Relaxed structures from a DFT study of these cases:
- C on O's site with added F near the interface of amorphous SiO2 on amorphous InGaZnO4 (model 2)
- C on O's site near the interface of amorphous SiO2 on amorphous InGaZnO4 (model 2)

They can include metastable forms and reference structures, such as a clean host or a free molecule. Learned potentials proposed many of the starting structures, and made any amorphous part.

A periodic cell (CGa20In20O149Si35Zn20, charge +3, net moment 1 μB), relaxed in r2SCAN:
245
Lattice="11 0 0 0 11 0 0 0 26.7144" pbc="T T T"
In 8.398 5.662 0.044
O 6.98 1.327 0.114
O 3.526 9.052 0.166
O 7.331 3.796 0.556
Zn 10.778 3.492 0.718
O 6.743 6.821 0.682
O 9.635 10.479 0.772
Zn 5.793 0.054 0.863
O 6.702 9.386 0.87
Ga 2.52 10.476 1.134
Zn 2.683 7.539 1.212
O 9.774 7.784 1.258
O 3.975 6.21 1.635
O 4.153 0.146 1.803
Zn 2.466 2.456 1.771
O 1.387 9.193 1.843
Zn 10.492 0.581 2.144
O 1.125 3.983 2.104
O 9.116 5.295 2.059
In 8.468 9.192 2.11
O 9.828 2.435 2.151
O 1.483 0.853 2.34
Zn 10.77 6.503 2.263
In 5.755 6.626 2.501
In 8.019 3.437 2.652
O 1.544 6.826 2.886
O 3.65 3.305 2.958
In 2.838 5.185 3.091
O 7.478 7.699 3.348
O 8.957 10.835 3.358
O 6.639 2.135 3.493
Ga 4.548 10.421 3.494
O 6.865 5.127 3.63
Ga 1.615 8.548 3.615
Ga 8.545 6.079 3.74
In 0.141 3.273 3.83
O 3.497 8.923 3.756
O 6.349 10.308 3.788
Zn 4.842 2.52 4.181
Zn 1.845 0.646 4.282
O 4.553 6.363 4.322
O 10.114 6.827 4.286
O 9.305 3.997 4.444
Ga 7.388 0.757 4.451
O 3.784 0.725 4.605
O 0.762 9.903 4.707
O 1.579 4.671 4.969
Zn 6.953 8.719 4.996
Zn 9.88 10.593 5.028
O 0.618 1.75 5.275
Ga 5.856 5.294 5.295
Ga 3.857 7.776 5.355
O 1.921 7.693 5.485
O 8.765 1.175 5.686
O 4.602 3.926 5.674
In 0.258 6.184 5.914
O 8.53 9.396 5.94
O 5.13 9.085 5.97
O 6.806 6.853 6.059
O 6.22 1.098 6.218
Ga 2.842 4.135 6.258
In 9.086 3.252 6.437
O 7.136 4.306 6.352
In 4.429 0.083 6.526
Ga 1.212 9.184 6.462
O 2.801 2.409 6.904
O 9.615 5.362 6.94
O 4.199 6.707 6.932
Ga 1.023 1.926 7.194
Zn 6.137 2.872 7.215
O 2.663 10.029 7.2
Ga 7.879 5.887 7.252
C 10.636 10.406 7.328
Zn 7.788 0.512 7.4
Zn 5.769 7.834 7.442
O 0.039 7.931 7.382
Ga 9.097 8.862 7.593
O 10.538 0.534 7.684
O 10.829 3.197 7.658
O 1.992 5.149 7.676
O 7.997 2.347 8.154
Ga 3.168 6.396 8.368
O 8.319 7.431 8.409
O 4.559 0.521 8.601
Zn 3.348 2.248 8.804
O 8.169 10.121 8.768
O 5.252 3.177 8.887
Zn 0.352 4.576 8.858
O 1.577 1.359 8.966
O 7.211 5.295 8.952
O 5.341 8.569 9.099
In 3.555 9.688 9.118
Ga 0.475 7.773 9.242
O 2.324 7.832 9.18
O 10.652 6.208 9.616
Ga 5.697 4.696 9.827
O 4.219 5.883 9.803
Ga 8.765 5.972 9.835
Ga 8.547 2.623 9.883
O 9.879 1.412 10.233
Zn 9.509 10.553 10.195
In 5.321 1.362 10.414
Ga 0.64 1.883 10.439
In 6.938 8.828 10.383
O 10.996 9.177 10.364
O 9.171 4.235 10.526
O 3.638 2.538 10.76
O 1 3.724 10.76
O 3.312 10.492 10.976
O 7.242 2.013 11.105
O 8.104 7.066 11.172
O 5.916 10.558 11.323
Ga 3.977 6.884 11.382
Ga 2.69 3.775 11.641
O 5.979 4.755 11.646
O 8.5 9.69 11.658
In 1.47 10.002 11.715
O 0.889 1.014 12.044
Zn 10.485 4.574 11.965
O 5.499 7.82 11.959
O 2.806 8.13 12.148
O 3.071 5.518 12.263
In 9.65 8.034 12.392
O 10.865 6.367 12.483
In 7.379 0.274 12.647
Zn 6.934 3.346 12.611
In 4.352 9.654 12.718
In 6.856 6.3 12.818
Zn 1.522 6.956 13.13
O 0.379 8.964 13.32
O 2.566 3.288 13.397
O 8.085 4.634 13.55
O 6.099 1.912 13.555
O 10.372 3.451 13.653
O 2.477 10.39 13.743
O 8.966 0.645 13.822
In 0.921 2.01 13.873
O 8.287 7.425 13.913
O 5.674 10.51 14.108
In 3.461 4.927 14.309
O 5.293 6.109 14.346
Si 1.188 9.798 14.503
Si 9.178 4.033 14.628
Si 5.583 0.998 14.808
O 0.18 0.01 14.942
O 2.172 6.443 15.019
Si 9.527 10.923 15.126
O 4.098 1.402 15.288
O 9.002 9.415 15.285
Si 8.198 8.03 15.422
O 8.341 2.941 15.464
O 4.046 8.137 15.548
O 1.612 2.407 15.717
Si 5.313 7.126 15.651
O 6.605 8.063 15.729
O 9.813 5.025 15.754
O 1.483 8.867 15.767
Si 2.549 7.685 16.037
O 6.596 1.106 16.07
Si 3.118 2.322 16.178
O 3.873 3.879 16.162
O 9.19 0.691 16.492
Si 8.001 1.781 16.532
O 8.854 7.217 16.625
O 5.107 6.112 16.896
Si 9.38 5.78 17.138
Si 4.661 4.655 17.435
O 2.588 7.431 17.611
O 3.126 1.893 17.71
O 5.919 3.786 17.862
O 8.212 4.984 17.914
O 7.995 2.338 18.037
O 10.555 6.061 18.202
O 0.721 0.73 18.421
Si 7.395 3.744 18.544
O 3.637 4.773 18.645
Si 1.981 1.714 18.834
Si 2.581 7.856 19.185
O 1.369 3.134 19.297
O 9.825 9.73 19.26
O 2.992 9.395 19.445
Si 10.834 10.987 19.574
Si 10.857 6.491 19.747
O 1.124 7.484 19.744
O 2.855 1.018 20.007
O 3.64 6.979 20.011
O 7.362 3.775 20.149
Si 3.802 5.391 20.149
O 9.934 1.086 20.381
O 9.683 7.375 20.45
Si 2.537 10.524 20.53
O 0.142 5.113 20.572
Si 9.265 8.934 20.606
O 0.939 10.407 20.621
Si 1.264 3.943 20.696
O 5.275 5.19 20.704
O 2.678 4.664 21.045
O 7.672 8.997 20.965
Si 6.487 4.386 21.37
Si 9.38 0.533 21.807
O 0.992 2.819 21.835
O 9.795 9.919 21.847
O 7.756 0.498 21.901
O 3.156 10.403 21.994
O 7.358 5.401 22.243
Si 7.213 9.972 22.206
O 5.836 3.214 22.27
O 5.624 9.837 22.322
O 10.028 1.444 22.98
Si 4.372 10.568 23.015
Si 0.451 2.196 23.205
O 4.841 1.064 23.393
O 8.815 7.338 23.358
O 9.61 4.906 23.458
Si 8.257 5.815 23.509
Si 5.285 2.585 23.624
O 7.814 9.684 23.703
O 1.356 1.148 24.091
O 3.937 3.312 24.232
O 0.466 3.389 24.293
O 0.93 5.932 24.318
Si 8.862 8.623 24.335
O 3.872 9.899 24.4
Si 10.778 4.811 24.537
O 6.451 2.764 24.764
O 3.172 7.327 24.835
O 10.306 9.146 24.773
O 7.527 5.588 24.912
Si 2.047 6.316 25.415
O 5.545 8.235 25.425
Si 3.977 8.631 25.37
Si 1.172 1.262 25.7
Si 3.468 3.482 25.76
O 8.166 8.168 25.769
O 2.757 4.918 25.967
O 10.259 4.826 26.104
O 10.73 1.798 26.279
O 2.36 2.329 26.332
Si 6.378 2.828 26.381
O 1.477 10.815 26.363
Si 6.727 8.165 26.481
Zn 8.937 0.986 26.564
O 1.291 7.102 26.624
O 4.777 3.117 26.709
In 10.995 8.938 26.682

A periodic cell (CGa20In20O149Si35Zn20, charge +3, net moment 1 μB), relaxed in r2SCAN:
245
Lattice="11 0 0 0 11 0 0 0 26.7144" pbc="T T T"
In 8.486 5.744 0.036
O 3.578 8.975 0.139
Zn 9.069 1.129 0.172
O 7.061 1.456 0.185
Zn 10.879 3.488 0.439
O 7.272 3.945 0.555
O 6.809 6.867 0.695
Zn 5.976 0.115 0.905
O 6.841 9.424 0.896
Ga 2.643 10.439 1.015
O 9.783 10.536 1.017
Zn 2.712 7.478 1.145
O 9.779 7.776 1.214
Zn 2.607 2.47 1.593
O 4.022 6.141 1.573
O 4.316 0.017 1.744
O 9.701 2.436 1.761
O 1.435 9.182 1.773
O 1.211 3.989 1.857
O 9.211 5.259 2.047
O 1.82 0.804 2.087
Zn 10.841 0.704 2.157
Zn 10.791 6.534 2.225
In 8.532 9.146 2.222
In 7.954 3.336 2.528
In 5.802 6.53 2.472
O 1.567 6.789 2.841
In 2.869 5.121 2.985
O 3.557 3.164 3.101
O 6.777 1.887 3.44
O 7.511 7.548 3.42
Ga 4.578 10.225 3.402
In 0.019 3.491 3.472
Ga 1.653 8.562 3.519
O 6.854 4.974 3.568
O 3.544 8.71 3.648
Ga 8.584 5.927 3.74
O 8.864 10.559 3.677
O 6.319 10.091 3.851
O 0.232 1.54 4.01
Zn 4.984 2.268 4.02
Zn 2.051 0.904 4.198
O 4.529 6.116 4.272
O 10.143 6.74 4.312
O 9.248 3.996 4.37
O 3.934 0.54 4.549
Ga 7.433 0.504 4.554
O 0.968 9.999 4.711
Zn 10.256 0.085 4.865
O 1.589 4.56 4.891
Zn 6.843 8.547 5.056
Ga 5.86 5.076 5.242
Ga 3.797 7.524 5.26
O 1.869 7.649 5.411
O 4.723 3.571 5.601
O 8.903 1.157 5.77
Ga 2.907 3.595 5.846
In 0.333 6.066 5.859
O 4.948 8.793 6.016
O 2.208 1.87 6.06
O 6.647 6.697 6.096
O 6.276 1.036 6.176
Ga 1.52 9.233 6.31
In 9.07 3.185 6.375
O 7.16 4.219 6.36
O 7.753 9.637 6.399
In 4.591 10.877 6.493
O 3.916 6.343 6.841
O 9.611 5.288 6.947
Zn 6.162 2.755 7.223
Ga 7.851 5.846 7.235
O 2.802 10.004 7.294
Zn 7.914 0.467 7.411
Zn 5.335 7.391 7.526
Ga 1.245 2.232 7.553
O 10.737 3.13 7.698
O 2.636 3.85 7.732
C 0.136 9.186 7.825
O 1.139 6.236 7.871
O 10.433 10.127 7.924
Ga 7.599 8.884 8.008
O 8.006 2.299 8.152
Ga 2.882 5.706 8.203
O 8.535 7.369 8.274
O 4.593 0.561 8.609
Zn 10.784 4.838 8.679
Zn 3.473 2.426 8.937
O 5.38 3.137 8.94
O 7.02 5.501 8.939
O 5.741 8.676 8.852
O 1.714 1.402 9.093
In 3.624 9.751 9.224
O 7.936 10.274 9.164
Ga 0.611 7.755 9.436
O 4.024 5.781 9.682
O 2.496 7.915 9.671
Ga 5.588 4.738 9.849
Ga 8.582 2.598 9.867
Ga 8.599 6.139 9.854
O 10.502 6.383 9.885
O 9.952 1.39 10.122
O 9.177 4.306 10.312
Zn 9.52 10.524 10.32
In 5.401 1.419 10.452
Ga 0.654 1.938 10.535
In 6.781 8.963 10.735
O 10.938 9.121 10.662
O 0.999 3.748 10.844
O 3.75 2.656 10.868
O 3.286 10.515 11.079
O 7.324 2.053 11.16
Ga 3.561 7.086 11.177
O 7.971 7.187 11.222
O 5.834 10.677 11.514
O 5.96 4.799 11.639
Ga 2.689 3.865 11.686
O 5.244 7.877 11.819
Zn 10.507 4.711 11.858
O 8.457 9.788 11.855
In 1.436 10.029 11.868
O 0.855 1.06 12.127
O 2.997 5.636 12.215
In 9.618 8.102 12.445
O 2.683 8.238 12.437
Zn 6.93 3.421 12.618
O 10.773 6.417 12.663
In 7.384 0.392 12.78
In 6.702 6.381 12.816
In 4.244 9.722 12.906
Zn 1.363 7.105 13.369
O 2.548 3.417 13.453
O 8.026 4.755 13.531
O 0.294 9.037 13.535
O 6.081 1.999 13.577
O 10.32 3.571 13.594
O 9.008 0.843 13.875
In 0.861 2.148 13.907
O 8.126 7.555 13.904
O 2.401 10.522 13.884
O 5.621 10.612 14.227
In 3.398 5.101 14.299
O 5.23 6.263 14.381
Si 9.148 4.163 14.586
Si 1.127 9.912 14.661
Si 5.529 1.133 14.853
O 0.133 0.131 15.089
Si 9.482 0.064 15.184
O 2.122 6.552 15.154
O 8.865 9.583 15.242
O 4.036 1.562 15.265
Si 8.126 8.168 15.412
O 8.332 3.071 15.454
O 4 8.273 15.597
O 9.793 5.158 15.706
Si 5.265 7.256 15.708
O 1.544 2.553 15.751
O 6.559 8.177 15.825
O 1.461 8.997 15.931
O 6.528 1.304 16.117
Si 2.525 7.806 16.147
Si 3.063 2.469 16.176
O 3.815 4.021 16.18
Si 7.96 1.944 16.548
O 9.097 0.801 16.552
O 8.899 7.382 16.564
O 5.045 6.236 16.935
Si 9.373 5.929 17.083
Si 4.606 4.773 17.459
O 3.108 1.975 17.69
O 2.624 7.52 17.707
O 8.162 5.181 17.846
O 5.887 3.931 17.875
O 7.994 2.535 18.038
O 10.55 6.171 18.158
O 0.716 0.779 18.422
Si 7.38 3.94 18.518
O 3.604 4.872 18.689
Si 1.97 1.78 18.815
O 1.344 3.202 19.253
Si 2.573 7.93 19.281
O 9.852 9.77 19.255
O 2.985 9.466 19.538
Si 10.827 0.05 19.58
Si 10.831 6.555 19.72
O 1.097 7.549 19.787
O 2.853 1.105 19.995
O 7.392 3.996 20.12
O 3.61 7.042 20.123
Si 3.755 5.446 20.211
O 9.884 1.127 20.365
O 9.644 7.415 20.424
O 0.089 5.159 20.517
Si 9.254 8.979 20.586
Si 2.527 10.634 20.574
Si 1.209 3.993 20.657
O 0.929 10.527 20.664
O 5.205 5.204 20.799
O 7.658 9.042 20.93
O 2.607 4.712 21.065
Si 6.505 4.483 21.381
Si 9.354 0.571 21.799
O 0.921 2.851 21.768
O 9.773 9.955 21.838
O 7.731 0.529 21.902
O 3.15 10.552 22.039
O 5.99 3.216 22.247
Si 7.198 9.998 22.184
O 7.324 5.534 22.264
O 5.606 9.861 22.279
O 10.012 1.471 22.971
Si 4.402 10.619 23.024
Si 0.437 2.222 23.155
O 4.936 1.089 23.43
O 9.633 4.96 23.353
O 8.904 7.398 23.36
Si 8.297 5.891 23.491
Si 5.394 2.615 23.594
O 7.785 9.689 23.682
O 1.402 1.177 23.972
O 4.044 3.382 24.145
O 0.471 3.426 24.234
O 0.984 5.973 24.202
Si 8.89 8.694 24.324
Si 10.812 4.872 24.421
O 3.927 9.911 24.398
O 6.524 2.81 24.766
O 3.259 7.317 24.773
O 10.304 9.279 24.789
O 7.609 5.636 24.909
Si 2.085 6.341 25.323
Si 4.05 8.62 25.336
O 5.626 8.275 25.435
Si 1.277 1.202 25.587
Si 3.515 3.508 25.654
O 8.227 8.198 25.76
O 2.763 4.922 25.875
O 10.305 4.913 25.995
O 10.869 1.744 26.203
O 2.459 2.304 26.185
O 1.593 10.744 26.213
Si 6.409 2.904 26.371
O 1.325 7.125 26.532
Si 6.804 8.216 26.498
O 4.789 3.162 26.668
In 0.016 9.008 26.682

A periodic cell (CGa20In20O149Si35Zn20, charge +4), relaxed in r2SCAN:
245
Lattice="11 0 0 0 11 0 0 0 26.7144" pbc="T T T"
In 8.425 5.741 0.02
Zn 9.026 1.104 0.144
O 7.015 1.435 0.197
O 3.517 8.981 0.151
Zn 10.826 3.473 0.469
O 7.24 3.926 0.546
O 6.747 6.852 0.705
Zn 5.888 0.098 0.87
O 6.765 9.412 0.888
Ga 2.559 10.444 1.038
O 9.723 10.514 0.982
Zn 2.66 7.489 1.17
O 9.73 7.768 1.216
Zn 2.515 2.452 1.61
O 3.939 6.158 1.648
O 4.236 0.012 1.748
O 9.684 2.412 1.845
O 1.396 9.143 1.787
O 1.146 4.007 1.894
O 9.141 5.269 2.039
O 1.688 0.791 2.133
Zn 10.763 6.505 2.169
In 8.475 9.155 2.194
Zn 10.683 0.633 2.28
In 7.921 3.375 2.518
In 5.738 6.544 2.49
O 1.473 6.765 2.962
O 3.502 3.165 3.079
In 2.815 5.114 3.066
O 6.72 1.959 3.44
O 7.436 7.582 3.403
Ga 4.55 10.219 3.4
In 10.989 3.407 3.491
Ga 1.578 8.56 3.546
O 6.808 5.002 3.592
O 8.914 10.64 3.587
Ga 8.525 5.973 3.714
O 3.469 8.726 3.719
O 6.322 10.139 3.786
Zn 4.923 2.322 4.026
Zn 2.022 0.861 4.203
O 0.226 1.528 4.22
O 4.484 6.144 4.349
O 10.024 6.836 4.331
O 9.259 4.065 4.379
O 3.909 0.562 4.507
Ga 7.417 0.555 4.463
O 0.953 9.948 4.74
Zn 10.2 0.024 4.981
O 1.562 4.502 4.976
Zn 6.828 8.588 5.027
Ga 5.821 5.091 5.27
Ga 3.751 7.576 5.311
O 1.784 7.585 5.558
O 8.782 1.197 5.691
O 4.649 3.593 5.651
In 0.252 6.026 5.747
Ga 2.816 3.53 6.027
O 4.984 8.858 5.966
O 6.222 1.052 6.202
O 6.656 6.7 6.158
O 2.34 1.728 6.262
In 9.076 3.181 6.319
O 7.877 9.613 6.306
O 7.157 4.233 6.357
Ga 1.445 9.201 6.384
In 4.488 10.969 6.472
O 9.681 5.262 7.012
O 3.866 6.534 6.959
Zn 6.124 2.787 7.216
Zn 7.856 0.528 7.342
Ga 7.87 5.807 7.264
O 2.858 9.91 7.315
O 10.777 0.035 7.432
Ga 0.995 1.624 7.504
O 10.867 3.005 7.461
Zn 5.386 7.521 7.481
O 2.684 3.97 7.839
C 0.198 9.875 7.766
Ga 7.724 8.903 7.927
O 8.052 2.385 8.135
O 1.096 6.205 8.242
Ga 2.954 5.732 8.291
O 8.61 7.363 8.251
O 4.584 0.639 8.623
Zn 10.909 4.584 8.584
Zn 3.408 2.453 8.889
O 5.826 8.737 8.86
O 5.391 3.21 8.957
O 7.168 5.45 9.017
O 0.046 9.464 8.97
O 8 10.36 9.008
O 1.724 1.339 9.154
In 3.741 9.794 9.226
Ga 0.774 7.619 9.421
Ga 8.632 2.806 9.811
O 4.109 5.896 9.757
O 2.513 8.075 9.845
Ga 5.657 4.796 9.875
Ga 8.722 6.299 9.855
O 10 1.596 10.139
O 9.511 4.517 10.114
Zn 9.469 10.779 10.155
In 5.462 1.508 10.419
O 10.364 7.219 10.423
Ga 0.735 2.019 10.552
In 6.865 8.99 10.71
O 3.729 2.625 10.843
O 1.076 3.823 10.859
O 7.415 2.221 11.12
O 3.521 10.501 11.149
Ga 3.637 7.13 11.248
O 7.885 7.173 11.244
O 6.038 10.76 11.443
Ga 2.785 3.897 11.69
O 5.921 4.805 11.695
O 8.707 9.794 11.658
O 5.293 7.954 11.877
In 1.684 10.169 11.926
Zn 10.64 4.72 11.959
O 0.908 1.093 12.119
O 3.01 5.673 12.264
In 9.649 7.99 12.424
O 2.733 8.254 12.531
In 7.534 0.445 12.692
Zn 6.949 3.457 12.668
In 6.71 6.388 12.848
O 10.796 6.338 12.935
In 4.365 9.642 13.034
O 0.297 9.207 13.266
O 2.608 3.391 13.436
Zn 1.489 6.98 13.355
O 8.107 4.786 13.509
O 6.158 1.973 13.554
O 10.361 3.533 13.608
O 9.09 0.822 13.861
In 0.919 2.141 13.941
O 8.118 7.626 13.88
O 2.454 10.53 13.932
O 5.743 10.591 14.223
In 3.487 5.013 14.348
O 5.266 6.241 14.405
Si 9.195 4.168 14.595
Si 1.115 9.879 14.571
Si 5.617 1.113 14.843
O 0.174 0.089 15.102
Si 9.524 0.058 15.199
O 2.196 6.428 15.175
O 4.116 1.517 15.264
O 8.893 9.587 15.276
O 8.336 3.078 15.421
Si 8.131 8.18 15.416
O 3.992 8.256 15.559
O 9.838 5.126 15.738
Si 5.269 7.249 15.726
O 1.363 8.808 15.724
O 1.63 2.523 15.759
O 6.56 8.178 15.827
O 6.594 1.292 16.116
Si 2.517 7.741 16.107
Si 3.144 2.404 16.204
O 3.901 3.953 16.198
O 9.166 0.843 16.541
O 8.9 7.351 16.531
Si 8.009 1.965 16.55
O 5.024 6.232 16.945
Si 9.401 5.924 17.098
Si 4.635 4.754 17.483
O 3.144 1.911 17.714
O 2.588 7.583 17.679
O 5.928 3.944 17.905
O 8.197 5.188 17.88
O 8.043 2.553 18.034
O 10.577 6.203 18.156
O 0.725 0.765 18.426
Si 7.419 3.942 18.552
O 3.589 4.844 18.671
Si 1.981 1.758 18.833
O 9.839 9.764 19.25
O 1.363 3.189 19.251
Si 2.575 7.938 19.273
O 2.986 9.469 19.544
Si 10.819 0.04 19.581
Si 10.84 6.557 19.733
O 1.117 7.535 19.806
O 2.844 1.095 20.032
O 3.637 7.033 20.063
O 7.413 3.963 20.151
Si 3.751 5.437 20.189
O 9.875 1.123 20.355
O 9.65 7.417 20.43
O 0.079 5.144 20.503
Si 9.241 8.977 20.587
Si 2.511 10.619 20.594
Si 1.208 3.985 20.654
O 5.208 5.176 20.747
O 0.913 10.506 20.663
O 7.643 9.034 20.927
O 2.598 4.726 21.054
Si 6.487 4.465 21.385
Si 9.331 0.572 21.788
O 0.921 2.85 21.772
O 9.755 9.958 21.835
O 7.708 0.525 21.886
O 3.114 10.516 22.063
Si 7.172 9.994 22.175
O 5.944 3.219 22.258
O 7.284 5.536 22.26
O 5.58 9.855 22.275
O 9.986 1.48 22.956
Si 4.377 10.604 23.032
Si 0.413 2.223 23.153
O 4.899 1.08 23.422
O 9.581 4.945 23.37
O 8.861 7.388 23.365
Si 8.249 5.884 23.492
Si 5.348 2.606 23.601
O 7.751 9.689 23.678
O 1.359 1.173 23.989
O 0.44 3.424 24.235
O 3.993 3.361 24.163
O 0.919 5.971 24.24
Si 8.84 8.684 24.327
Si 10.758 4.856 24.438
O 3.904 9.911 24.416
O 6.48 2.792 24.771
O 3.175 7.323 24.798
O 10.257 9.262 24.79
O 7.543 5.633 24.902
Si 3.989 8.615 25.349
Si 2.027 6.324 25.357
O 5.557 8.235 25.441
Si 1.213 1.204 25.601
Si 3.47 3.493 25.672
O 8.167 8.187 25.762
O 2.725 4.911 25.896
O 10.244 4.884 26.012
O 10.799 1.755 26.203
O 2.399 2.298 26.215
O 1.521 10.746 26.236
Si 6.365 2.883 26.374
Si 6.74 8.195 26.497
O 1.265 7.084 26.587
O 4.749 3.143 26.679
In 10.966 8.994 26.677

A periodic cell (CGa20In20O149Si35Zn20, charge +4), relaxed in r2SCAN:
245
Lattice="11 0 0 0 11 0 0 0 26.7144" pbc="T T T"
In 8.418 5.641 0.009
O 7.018 1.309 0.087
O 3.573 9.006 0.156
O 7.363 3.784 0.54
Zn 10.855 3.466 0.679
O 6.794 6.818 0.694
O 9.636 10.477 0.787
Zn 5.853 0.046 0.881
O 6.763 9.377 0.882
Ga 2.58 10.431 1.075
Zn 2.736 7.485 1.171
O 9.819 7.805 1.265
O 4.032 6.169 1.618
Zn 2.613 2.417 1.734
O 4.187 0.113 1.786
O 1.422 9.162 1.78
Zn 10.576 0.595 2.038
O 1.228 3.939 2.049
O 9.163 5.309 2.034
O 9.897 2.439 2.186
Zn 10.831 6.49 2.177
In 8.524 9.19 2.156
O 1.541 0.848 2.276
In 5.802 6.627 2.498
In 8.069 3.461 2.617
O 1.58 6.768 2.895
In 2.916 5.116 3.047
O 3.704 3.214 3.056
O 6.726 2.105 3.389
O 7.51 7.716 3.39
Ga 1.651 8.526 3.525
Ga 4.581 10.36 3.473
O 9.071 10.78 3.474
O 6.926 5.132 3.626
Ga 8.607 6.096 3.718
O 3.538 8.835 3.7
O 6.393 10.302 3.724
In 0.2 3.263 3.762
Zn 1.992 0.688 4.174
Ga 7.5 0.723 4.333
Zn 4.971 2.452 4.272
O 4.579 6.306 4.303
O 10.138 6.939 4.265
O 9.438 4.125 4.437
O 3.853 0.66 4.596
O 0.96 9.932 4.623
O 1.643 4.589 4.921
Zn 10.229 0.162 4.987
Zn 6.91 8.746 5.009
O 0.628 1.655 5.218
Ga 5.906 5.307 5.29
Ga 3.871 7.699 5.324
O 1.913 7.636 5.522
O 8.769 1.353 5.597
O 4.654 3.945 5.741
In 0.302 6.063 5.726
O 5.063 9.05 5.924
O 6.126 1.33 6.074
O 6.8 6.886 6.066
Ga 2.879 4.125 6.28
O 7.201 4.369 6.349
Ga 1.53 9.3 6.292
In 9.078 3.324 6.405
O 7.786 9.832 6.368
In 4.562 0.071 6.53
O 2.76 2.406 6.913
O 9.703 5.447 6.938
O 4.176 6.695 6.944
O 10.846 10.598 6.976
Zn 7.686 0.637 7.245
Ga 1.009 1.824 7.18
Zn 6.094 2.992 7.227
Ga 7.923 5.958 7.25
O 2.797 10.123 7.224
Zn 5.721 7.852 7.458
O 10.798 3.095 7.605
O 1.946 5.171 7.626
O 0.249 8.565 7.6
C 10.405 9.569 7.558
Ga 8.505 9.139 7.886
O 7.961 2.358 8.119
Ga 3.127 6.399 8.379
O 8.23 7.452 8.426
O 4.611 0.537 8.622
Zn 3.311 2.162 8.796
Zn 0.281 4.566 8.773
O 1.492 1.204 8.902
O 5.231 3.214 8.915
O 7.232 5.269 8.934
O 5.294 8.559 9.136
O 2.295 7.831 9.232
In 3.56 9.726 9.172
O 7.859 10.272 9.176
O 10.587 6.252 9.467
Ga 0.492 7.782 9.531
Ga 5.692 4.743 9.826
O 4.196 5.909 9.81
Ga 8.528 2.619 9.853
Ga 8.718 5.991 9.872
O 9.873 1.391 10.09
In 5.355 1.413 10.418
Ga 0.619 1.859 10.389
Zn 9.388 10.598 10.407
O 9.211 4.234 10.466
In 6.805 8.876 10.556
O 10.892 9.162 10.566
O 3.565 2.473 10.726
O 0.993 3.705 10.673
O 3.231 10.499 11.01
O 7.263 2.028 11.123
O 8.072 7.082 11.207
Ga 3.936 6.903 11.407
O 5.813 10.619 11.443
Ga 2.671 3.768 11.602
O 5.974 4.77 11.641
In 1.419 10.034 11.806
Zn 10.498 4.576 11.937
O 8.418 9.692 11.853
O 0.794 1.037 12.033
O 5.457 7.834 12.018
O 3.046 5.508 12.247
O 2.78 8.147 12.2
O 10.903 6.413 12.315
In 9.62 8.044 12.456
Zn 6.922 3.353 12.616
In 7.309 0.293 12.767
In 4.286 9.698 12.8
In 6.828 6.296 12.856
Zn 1.476 6.99 13.186
O 2.529 3.286 13.36
O 0.364 8.931 13.421
O 8.065 4.634 13.543
O 6.046 1.953 13.58
O 10.374 3.517 13.641
O 8.959 0.73 13.844
O 2.416 10.434 13.793
In 0.88 2.032 13.871
O 8.298 7.361 13.961
O 5.623 10.554 14.193
In 3.405 4.926 14.304
O 5.252 6.096 14.357
Si 9.17 4.069 14.628
Si 1.151 9.812 14.583
Si 5.527 1.062 14.854
O 0.136 0.027 14.983
O 2.13 6.463 15.035
Si 9.48 10.957 15.139
O 8.921 9.452 15.215
O 4.033 1.453 15.295
Si 8.176 8.044 15.436
O 8.377 2.959 15.476
O 4.019 8.141 15.543
O 1.557 2.472 15.71
O 9.779 5.099 15.733
Si 5.283 7.123 15.657
O 6.58 8.053 15.718
O 1.482 8.899 15.846
O 6.547 1.205 16.103
Si 2.533 7.692 16.07
Si 3.055 2.368 16.195
O 3.817 3.917 16.18
O 9.119 0.677 16.522
Si 7.982 1.822 16.553
O 8.869 7.297 16.661
O 5.077 6.131 16.913
Si 9.358 5.83 17.137
Si 4.63 4.674 17.452
O 2.596 7.416 17.636
O 3.073 1.908 17.712
O 5.894 3.802 17.853
O 8.161 5.046 17.878
O 8.003 2.396 18.047
O 10.538 6.054 18.206
O 0.688 0.735 18.435
Si 7.374 3.797 18.53
O 3.625 4.781 18.678
Si 1.945 1.72 18.849
Si 2.565 7.856 19.209
O 1.337 3.141 19.309
O 9.808 9.728 19.271
O 2.973 9.397 19.461
Si 10.811 10.986 19.591
O 1.098 7.49 19.746
Si 10.838 6.49 19.751
O 2.832 1.024 20.012
O 7.354 3.836 20.132
O 3.61 6.982 20.054
Si 3.778 5.393 20.186
O 9.908 1.079 20.405
O 9.658 7.366 20.45
Si 2.518 10.53 20.541
O 0.12 5.119 20.585
Si 9.247 8.925 20.609
O 0.921 10.414 20.638
Si 1.236 3.946 20.707
O 5.244 5.199 20.759
O 7.655 8.985 20.967
O 2.651 4.658 21.071
Si 6.487 4.406 21.373
Si 9.361 0.517 21.826
O 0.955 2.818 21.841
O 7.737 0.483 21.929
O 9.774 9.902 21.861
O 3.142 10.42 22.006
O 7.369 5.419 22.24
Si 7.196 9.953 22.209
O 5.881 3.197 22.26
O 5.608 9.813 22.316
O 10.014 1.418 23.01
Si 4.371 10.559 23.013
Si 0.439 2.174 23.206
O 4.862 1.047 23.403
O 8.871 7.328 23.363
O 9.623 4.887 23.459
Si 8.28 5.815 23.497
Si 5.32 2.568 23.607
O 7.79 9.65 23.71
O 1.365 1.127 24.072
O 3.975 3.306 24.214
O 0.463 3.354 24.314
O 0.959 5.901 24.303
Si 8.88 8.622 24.324
O 3.887 9.872 24.399
Si 10.797 4.791 24.527
O 6.482 2.755 24.753
O 3.217 7.287 24.837
O 10.306 9.201 24.768
O 7.536 5.589 24.894
Si 2.078 6.282 25.398
O 5.595 8.224 25.43
Si 4.024 8.598 25.353
Si 1.207 1.232 25.679
Si 3.502 3.456 25.737
O 8.216 8.145 25.771
O 2.778 4.884 25.963
O 10.289 4.814 26.103
O 10.768 1.75 26.301
O 2.404 2.29 26.308
O 1.509 10.777 26.33
Si 6.409 2.81 26.366
Zn 8.949 0.928 26.475
Si 6.779 8.162 26.487
O 1.315 7.065 26.613
O 4.804 3.092 26.704
In 0.016 8.929 26.656
